Relaxed point defects in ZrNi4As2 (P42/mnm)

Each is one defect in a periodic cell, named by the atoms that it adds and removes. Nearby atoms may have rearranged, and its site needn't be the most stable one. Unless it was free, the lattice is the bulk crystal's, which may come from another functional.

One interstitial C atom (As16CNi32Zr8, net moment 1.1 μB), relaxed in r2SCAN with the lattice free:
57
Lattice="-7.09 -7.0632 0 -7.1937 7.1665 -0.0001 -0.0518 7.1148 -7.3686" pbc="T T T"
Ni -11.29 6.067 -7.074
Ni -10.234 8.314 -7.074
Ni -5.215 0.649 -5.532
As -8.735 1.601 -5.532
Ni -6.587 2.571 -5.532
Zr -10.707 3.56 -5.532
Zr -3.624 3.655 -5.532
Ni -7.744 4.644 -5.532
Ni -0.803 4.579 -5.532
As -12.983 5.5 -5.532
As -5.596 5.613 -5.532
Ni -2.503 6.491 -5.532
Ni -9.116 6.566 -5.532
C -10.762 7.191 -5.532
Ni -4.738 7.787 -5.532
As -8.541 8.882 -5.532
Ni -6.438 9.699 -5.532
Ni -3.04 1.148 -3.989
Ni -11.29 6.067 -3.989
Zr -7.209 0.061 -3.651
Ni -10.089 1.164 -3.659
As -12.243 2.07 -3.652
As -5.198 2.139 -3.677
As -9.133 5.076 -3.677
As -2.088 5.145 -3.652
Ni -4.242 6.05 -3.659
Zr -7.122 7.154 -3.651
Ni -8.26 2.928 -3.643
Ni -1.193 2.963 -3.629
Ni -13.138 4.251 -3.629
Ni -6.071 4.287 -3.643
Ni -6.518 -4.668 -1.871
Ni -7.709 -2.347 -1.871
As -5.499 -1.471 -1.919
Ni -4.673 0.68 -1.938
As -1.638 1.519 -1.919
Ni -9.658 6.535 -1.938
Ni -9.606 -0.58 -1.756
Ni -11.815 0.732 -1.756
As -8.78 1.571 -1.776
Ni -6.57 2.447 -1.823
Zr -10.736 3.633 -1.847
Zr -3.594 3.582 -1.847
Ni -7.761 4.768 -1.823
As -5.55 5.644 -1.776
Ni -8.208 -4.186 -0.052
Ni -6.019 -2.828 -0.052
Ni -8.335 3.015 -0.065
Ni -5.996 4.2 -0.065
As -5.146 -4.976 -0.018
As -9.081 -2.039 -0.018
As -2.036 -1.97 -0.043
Ni -4.19 -1.064 -0.035
Zr -7.07 0.039 -0.044
Zr -0.067 0.009 -0.044
Ni -2.947 1.113 -0.035
As -5.101 2.018 -0.043
